Relaxed structures from a DFT study of B at the coincidence interface of Cu(111) with Ru(0001)

They can include metastable forms and reference structures, such as a clean host or a free molecule. Learned potentials proposed many of the starting structures, and made any amorphous part.

A slab (BCu91Ru48), relaxed in r2SCAN with the first 25 atoms held:
140
Lattice="8.8487 2.1895 0 -6.3205 6.5684 0 0 0 34.05" pbc="T T F"
Ru 1.866 1.82 12.896
Ru -0.639 2.51 12.896
Ru 6.286 2.876 12.884
Ru 3.737 3.631 12.874
Ru 1.248 4.398 12.884
Ru -1.245 5.075 12.879
Ru 5.706 5.415 12.874
Ru -3.764 5.81 12.884
Ru 3.176 6.228 12.874
Ru -6.305 6.564 12.896
Ru 0.625 6.947 12.879
Ru -1.93 7.631 12.879
Cu 0.414 1.442 15.114
Cu 5.542 1.466 15.132
Cu 0.399 5.747 15.132
Cu -2.17 5.871 15.132
Cu 3.009 1.429 15.15
Cu 1.751 3.516 15.176
Cu -0.872 3.696 15.15
Cu 6.798 3.752 15.176
Cu -4.779 5.815 15.176
Cu 1.633 7.959 15.15
Cu 4.342 3.646 15.269
Cu -3.458 3.742 15.269
Cu 2.887 5.697 15.269
Ru 3.356 2.173 6.508
Ru 0.827 2.9 6.507
Ru 7.784 3.262 6.508
Ru -1.699 3.626 6.508
Ru 5.254 3.994 6.51
Ru 2.727 4.726 6.51
Ru 0.198 5.454 6.504
Ru -2.33 6.185 6.505
Ru 4.624 6.549 6.511
Ru -4.856 6.917 6.508
Ru 2.098 7.279 6.507
Ru -0.433 8.009 6.505
Ru 1.884 1.807 8.612
Ru -0.643 2.534 8.612
Ru 6.309 2.902 8.606
Ru 3.78 3.632 8.605
Ru 1.255 4.361 8.605
Ru -1.275 5.087 8.599
Ru 5.677 5.452 8.605
Ru -3.803 5.818 8.606
Ru 3.152 6.185 8.604
Ru 0.624 6.916 8.599
Ru -1.909 7.646 8.599
Ru 2.519 8.74 8.612
Ru 3.361 2.171 10.775
Ru 0.833 2.907 10.78
Ru 7.784 3.262 10.781
Ru -1.691 3.63 10.775
Ru 5.254 3.989 10.787
Ru 2.728 4.734 10.787
Ru 0.201 5.462 10.753
Ru -2.319 6.185 10.753
Ru 4.636 6.549 10.787
Ru -4.848 6.915 10.78
Ru 2.1 7.283 10.775
Ru -0.432 8.005 10.754
Cu 1.681 0.731 17.214
Cu 0.394 2.89 17.214
Cu 8.014 2.883 17.21
Cu -0.877 5.096 17.229
Cu 0.42 7.248 17.228
Cu -2.094 7.297 17.231
Cu -2.123 2.917 17.255
Cu 2.961 2.895 17.261
Cu 5.518 2.887 17.27
Cu 1.644 5.048 17.271
Cu -3.398 5.137 17.272
Cu 4.204 5.089 17.314
Cu 2.928 7.261 17.256
Cu 6.749 2.146 19.305
Cu -0.855 2.155 19.292
Cu 1.672 2.172 19.305
Cu 4.213 2.169 19.323
Cu 0.396 4.346 19.311
Cu 5.472 4.349 19.328
Cu -2.125 4.36 19.31
Cu 2.936 4.352 19.339
Cu -5.901 6.546 19.296
Cu -0.849 6.542 19.306
Cu 1.678 6.531 19.317
Cu -3.378 6.568 19.312
Cu 4.199 6.554 19.335
Cu 0.409 1.429 21.366
Cu 2.937 1.435 21.389
Cu 5.469 1.423 21.381
Cu -3.391 3.622 21.371
Cu -0.856 3.613 21.363
Cu 1.674 3.619 21.39
Cu 4.205 3.62 21.396
Cu 6.731 3.605 21.36
Cu -4.653 5.82 21.379
Cu -2.12 5.811 21.37
Cu 0.414 5.802 21.381
Cu 2.933 5.806 21.406
Cu 1.68 7.989 21.372
Cu -2.13 2.876 23.388
Cu 0.416 2.888 23.438
Cu 7.995 2.873 23.421
Cu -3.399 5.088 23.424
Cu -0.85 5.072 23.428
Cu 0.412 7.258 23.446
Cu 1.67 0.706 23.456
Cu 2.946 2.89 23.461
Cu 5.472 2.881 23.451
Cu 1.656 5.062 23.488
Cu 4.198 5.081 23.462
Cu -2.117 7.261 23.452
Cu 2.93 7.266 23.459
Cu -0.866 2.13 25.425
Cu -2.148 4.342 25.413
Cu 6.739 2.14 25.508
Cu 1.692 2.164 25.519
Cu 4.215 2.151 25.514
Cu 2.925 4.346 25.529
Cu 5.458 4.34 25.502
Cu -3.362 6.528 25.519
Cu -0.837 6.523 25.504
Cu 1.669 6.518 25.521
Cu 4.192 6.55 25.512
Cu -5.905 6.555 25.516
Cu 0.339 4.297 25.627
B -1.437 3.289 27.019
Cu 5.48 1.397 27.549
Cu 0.371 1.565 27.547
Cu -2.014 5.667 27.536
Cu -4.633 5.841 27.549
Cu 2.963 1.395 27.55
Cu -3.397 3.613 27.58
Cu 1.77 3.639 27.618
Cu 4.222 3.595 27.561
Cu 6.727 3.606 27.58
Cu 2.977 5.829 27.565
Cu 0.496 5.858 27.615
Cu 1.708 8.031 27.551
Cu -0.465 3.825 28.565

A slab (BCu91Ru48), relaxed in r2SCAN with the first 25 atoms held:
140
Lattice="8.8487 2.1895 0 -6.3205 6.5684 0 0 0 34.05" pbc="T T F"
Ru 1.866 1.82 12.896
Ru -0.639 2.51 12.896
Ru 6.286 2.876 12.884
Ru 3.737 3.631 12.874
Ru 1.248 4.398 12.884
Ru -1.245 5.075 12.879
Ru 5.706 5.415 12.874
Ru -3.764 5.81 12.884
Ru 3.176 6.228 12.874
Ru -6.305 6.564 12.896
Ru 0.625 6.947 12.879
Ru -1.93 7.631 12.879
Cu 0.414 1.442 15.114
Cu 5.542 1.466 15.132
Cu 0.399 5.747 15.132
Cu -2.17 5.871 15.132
Cu 3.009 1.429 15.15
Cu 1.751 3.516 15.176
Cu -0.872 3.696 15.15
Cu 6.798 3.752 15.176
Cu -4.779 5.815 15.176
Cu 1.633 7.959 15.15
Cu 4.342 3.646 15.269
Cu -3.458 3.742 15.269
Cu 2.887 5.697 15.269
Ru 3.357 2.174 6.508
Ru 0.828 2.901 6.507
Ru 7.785 3.263 6.508
Ru -1.699 3.627 6.507
Ru 5.254 3.995 6.51
Ru 2.727 4.726 6.51
Ru 0.198 5.454 6.504
Ru -2.33 6.186 6.504
Ru 4.625 6.55 6.51
Ru -4.856 6.918 6.508
Ru 2.098 7.28 6.507
Ru -0.433 8.01 6.504
Ru 1.885 1.808 8.612
Ru -0.643 2.535 8.612
Ru 6.309 2.902 8.607
Ru 3.78 3.633 8.605
Ru 1.255 4.361 8.606
Ru -1.275 5.088 8.599
Ru 5.677 5.453 8.605
Ru -3.803 5.819 8.606
Ru 3.152 6.186 8.604
Ru 0.624 6.916 8.599
Ru -1.909 7.647 8.599
Ru 2.519 8.741 8.612
Ru 3.361 2.171 10.775
Ru 0.833 2.907 10.78
Ru 7.784 3.262 10.781
Ru -1.691 3.63 10.775
Ru 5.255 3.989 10.788
Ru 2.728 4.734 10.787
Ru 0.201 5.462 10.753
Ru -2.319 6.185 10.753
Ru 4.636 6.55 10.787
Ru -4.848 6.915 10.78
Ru 2.1 7.283 10.775
Ru -0.433 8.005 10.753
Cu 1.682 0.73 17.21
Cu 0.391 2.891 17.213
Cu 8.014 2.885 17.213
Cu -0.878 5.097 17.232
Cu -2.093 7.298 17.229
Cu 0.418 7.25 17.229
Cu -2.123 2.918 17.261
Cu 2.961 2.894 17.255
Cu 5.52 2.89 17.27
Cu 1.644 5.047 17.272
Cu -3.394 5.136 17.271
Cu 4.205 5.086 17.314
Cu 2.929 7.26 17.255
Cu -0.857 2.159 19.302
Cu 1.671 2.172 19.295
Cu 4.215 2.174 19.316
Cu 6.748 2.156 19.31
Cu 0.391 4.345 19.313
Cu 2.934 4.344 19.334
Cu -2.125 4.36 19.323
Cu 5.472 4.352 19.338
Cu -5.899 6.547 19.291
Cu -0.852 6.547 19.308
Cu 1.675 6.533 19.311
Cu 4.205 6.549 19.328
Cu -3.373 6.568 19.306
Cu 0.408 1.43 21.361
Cu 2.943 1.44 21.369
Cu 5.47 1.435 21.382
Cu -3.388 3.621 21.395
Cu -0.862 3.615 21.389
Cu 1.665 3.609 21.383
Cu 4.205 3.616 21.405
Cu 6.727 3.62 21.384
Cu -4.639 5.814 21.359
Cu -2.118 5.814 21.383
Cu 0.406 5.806 21.376
Cu 2.936 5.797 21.374
Cu 1.677 7.998 21.361
Cu 1.685 0.709 23.407
Cu 7.983 2.893 23.425
Cu 1.663 5.062 23.438
Cu -2.117 7.273 23.443
Cu 0.407 7.272 23.437
Cu 2.942 7.254 23.388
Cu -2.133 2.891 23.461
Cu 0.397 2.88 23.456
Cu 2.935 2.885 23.46
Cu 5.481 2.88 23.486
Cu -3.391 5.084 23.451
Cu -0.86 5.079 23.454
Cu 4.193 5.07 23.464
Cu -5.881 6.536 25.387
Cu 1.639 2.146 25.515
Cu -0.886 2.156 25.515
Cu 4.203 2.158 25.516
Cu -2.137 4.346 25.515
Cu 2.91 4.331 25.521
Cu 5.455 4.325 25.533
Cu 0.387 4.357 25.52
Cu -3.378 6.546 25.503
Cu -0.864 6.549 25.504
Cu 1.673 6.52 25.451
Cu 4.194 6.522 25.506
Cu 6.795 2.118 25.619
B 2.293 7.731 27.018
Cu 0.267 1.233 27.529
Cu 2.864 1.421 27.547
Cu -0.867 3.599 27.55
Cu 1.607 3.589 27.549
Cu 5.339 1.442 27.601
Cu -3.396 3.607 27.564
Cu 4.126 3.627 27.566
Cu 6.629 3.637 27.625
Cu -4.605 5.781 27.583
Cu -2.115 5.797 27.55
Cu 2.9 5.815 27.587
Cu 0.411 5.889 27.554
Cu 1.236 8.121 28.552
